Relaxed structures from a DFT study of these cases:
- Sb in place of one Sc atom 0.2 Å below the Al/Sc-terminated Al3Sc(111) surface
- Sb in place of one Sc atom 2.6 Å below the Al/Sc-terminated Al3Sc(111) surface
- Sb in place of one Sc atom 4.9 Å below the Al/Sc-terminated Al3Sc(111) surface

They can include metastable forms, forms that only their symmetry keeps from distorting, and reference structures, such as a clean host or a free molecule. Many lattices were held, and may come from another functional. Learned potentials proposed many of the starting structures, and made any amorphous part.

A slab (54 Al, 1 Sb and 17 Sc atoms), relaxed in rev-vdW-DF2 with the first 24 atoms held:
72
Lattice="10.0212 0 0 -5.0106 8.6786 0 0 0 25.3" pbc="T T F"
Sc 3.34 0 5.5
Al 8.351 0 5.5
Al 0.835 1.446 5.5
Al 5.846 1.446 5.5
Sc -1.67 2.893 5.5
Al 3.34 2.893 5.5
Al 0.835 4.339 5.5
Al 5.846 4.339 5.5
Al -1.67 5.786 5.5
Sc 3.34 5.786 5.5
Al -4.176 7.232 5.5
Al 0.835 7.232 5.5
Al 1.67 0 7.862
Sc 6.681 0 7.862
Al -0.835 1.446 7.862
Al 4.176 1.446 7.862
Sc 1.67 2.893 7.862
Al 6.681 2.893 7.862
Al -0.835 4.339 7.862
Al 4.175 4.339 7.862
Sc -3.34 5.786 7.862
Al 1.67 5.786 7.862
Al -0.835 7.232 7.862
Al 4.175 7.232 7.862
Sc 0.001 0.004 10.232
Al 5.017 0.002 10.24
Al 7.515 1.449 10.236
Al 2.504 1.453 10.24
Al 0.006 2.894 10.24
Al -2.507 4.345 10.238
Al 2.507 4.341 10.236
Sc 0.002 5.789 10.232
Al 5.016 5.788 10.238
Al -2.504 7.236 10.233
Al 2.503 7.238 10.24
Sc 5.01 2.894 10.251
Sc 3.343 0.004 12.619
Al 8.349 0.001 12.596
Al 0.829 1.437 12.608
Al 5.852 1.442 12.622
Al 3.333 2.896 12.622
Sc 8.346 2.899 12.611
Al 0.836 4.338 12.597
Al 5.843 4.334 12.622
Al -1.666 5.785 12.592
Sc 3.348 5.785 12.611
Al 0.829 7.223 12.608
Al 5.842 7.236 12.591
Sc -3.316 5.827 14.921
Al 1.685 0.006 14.995
Al 9.154 1.456 14.995
Sc 1.628 2.883 14.952
Al -0.857 4.33 14.988
Al 1.693 5.763 14.994
Al -0.836 7.249 14.995
Al 4.179 7.209 14.989
Sc 1.683 8.637 14.951
Al 4.191 1.473 15.118
Al 6.651 2.898 15.096
Al 4.195 4.316 15.095
Sc 0.003 5.751 17.294
Sc 4.98 8.663 17.293
Al 2.513 1.41 17.374
Al 7.437 1.475 17.42
Al 2.572 4.285 17.417
Al 7.494 4.327 17.41
Al 5.013 5.756 17.41
Al -0.033 8.668 17.374
Al -0.07 2.868 17.489
Al -2.499 7.243 17.544
Al 2.52 7.158 17.489
Sb 5.157 3.133 18.763

A slab (54 Al, 1 Sb and 17 Sc atoms), relaxed in rev-vdW-DF2 with the first 24 atoms held:
72
Lattice="10.0212 0 0 -5.0106 8.6786 0 0 0 25.3" pbc="T T F"
Sc 3.34 0 5.5
Al 8.351 0 5.5
Al 0.835 1.446 5.5
Al 5.846 1.446 5.5
Sc -1.67 2.893 5.5
Al 3.34 2.893 5.5
Al 0.835 4.339 5.5
Al 5.846 4.339 5.5
Al -1.67 5.786 5.5
Sc 3.34 5.786 5.5
Al -4.176 7.232 5.5
Al 0.835 7.232 5.5
Al 1.67 0 7.862
Sc 6.681 0 7.862
Al -0.835 1.446 7.862
Al 4.176 1.446 7.862
Sc 1.67 2.893 7.862
Al 6.681 2.893 7.862
Al -0.835 4.339 7.862
Al 4.175 4.339 7.862
Sc -3.34 5.786 7.862
Al 1.67 5.786 7.862
Al -0.835 7.232 7.862
Al 4.175 7.232 7.862
Sc -0.002 0.009 10.228
Al 2.5 1.45 10.24
Al 7.51 1.449 10.237
Al 0.006 2.897 10.238
Sc 5.006 2.886 10.235
Al -2.506 4.345 10.247
Al 2.51 4.336 10.237
Sc 0.009 5.789 10.228
Al 5.015 5.788 10.247
Al -2.505 7.233 10.244
Al 2.506 7.24 10.239
Al 0.005 8.675 10.24
Sc 3.351 0.021 12.608
Al 0.835 1.44 12.619
Al 5.852 1.453 12.618
Al 3.342 2.903 12.619
Sc 8.358 2.875 12.609
Al 0.823 4.336 12.616
Al -1.713 5.783 12.648
Sc 3.321 5.784 12.61
Al 0.829 7.23 12.618
Al 5.864 7.195 12.649
Al 3.343 8.667 12.617
Al 5.864 4.371 12.669
Al 4.155 1.414 15.041
Al 9.169 1.468 15.035
Sc 1.665 2.891 14.977
Al 6.692 2.896 14.97
Al -0.866 4.33 14.971
Al 4.173 4.353 14.972
Al 1.697 5.783 15.035
Al -0.856 7.236 14.974
Al 4.186 7.199 14.976
Al -3.33 8.662 14.976
Sc 1.67 8.673 14.977
Sb 6.677 5.758 15.913
Sc 5.026 2.919 17.322
Sc -0.057 5.781 17.319
Sc 5.033 8.63 17.321
Al 4.993 0.001 17.483
Al 2.515 1.434 17.484
Al 7.516 1.451 17.497
Al -0.028 2.881 17.478
Al 2.511 4.344 17.497
Al 2.507 7.202 17.48
Al 7.573 4.215 18.173
Al 4.88 5.776 18.162
Al -2.445 7.341 18.167

A slab (54 Al, 1 Sb and 17 Sc atoms), relaxed in rev-vdW-DF2 with the first 24 atoms held:
72
Lattice="10.0212 0 0 -5.0106 8.6786 0 0 0 25.3" pbc="T T F"
Sc 3.34 0 5.5
Al 8.351 0 5.5
Al 0.835 1.446 5.5
Al 5.846 1.446 5.5
Sc -1.67 2.893 5.5
Al 3.34 2.893 5.5
Al 0.835 4.339 5.5
Al 5.846 4.339 5.5
Al -1.67 5.786 5.5
Sc 3.34 5.786 5.5
Al -4.176 7.232 5.5
Al 0.835 7.232 5.5
Al 1.67 0 7.862
Sc 6.681 0 7.862
Al -0.835 1.446 7.862
Al 4.176 1.446 7.862
Sc 1.67 2.893 7.862
Al 6.681 2.893 7.862
Al -0.835 4.339 7.862
Al 4.175 4.339 7.862
Sc -3.34 5.786 7.862
Al 1.67 5.786 7.862
Al -0.835 7.232 7.862
Al 4.175 7.232 7.862
Sc 10.002 0 10.235
Al 7.514 1.451 10.245
Sc 5.021 2.912 10.235
Al 2.51 4.34 10.245
Sc 0.009 5.769 10.235
Al 2.511 1.432 10.254
Al 0 2.887 10.25
Al -2.502 4.347 10.255
Al 5.016 5.793 10.255
Al -2.497 7.246 10.259
Al 2.5 7.229 10.25
Al -0.015 8.676 10.255
Al 0.808 1.45 12.607
Al 5.872 1.462 12.6
Al 3.34 2.924 12.601
Al 0.822 4.343 12.641
Al 5.837 4.323 12.647
Al -1.68 5.753 12.617
Al 0.853 7.21 12.607
Al 5.823 7.208 12.617
Al 3.35 8.669 12.641
Sc 8.352 2.886 12.661
Sc 3.335 5.783 12.661
Sb 3.353 0.015 13.037
Sc 1.661 2.891 14.99
Sc 6.666 5.763 14.987
Sc 1.671 8.671 14.989
Al 9.161 1.465 15.088
Al 6.703 2.889 15.074
Al -0.854 4.305 15.09
Al 4.16 4.356 15.074
Al 1.698 5.775 15.087
Al 4.153 7.2 15.09
Al 4.194 1.481 15.244
Al -0.82 7.176 15.22
Al -3.398 8.665 15.219
Sc 5.027 2.924 17.421
Sc 0.015 5.755 17.424
Sc 4.975 8.677 17.424
Al 5.001 0.002 17.597
Al 2.509 1.441 17.595
Al 7.518 1.473 17.598
Al -0.023 2.88 17.563
Al -2.487 4.323 17.558
Al 2.526 4.356 17.598
Al 4.987 5.795 17.557
Al -2.503 7.239 17.617
Al 2.504 7.207 17.563
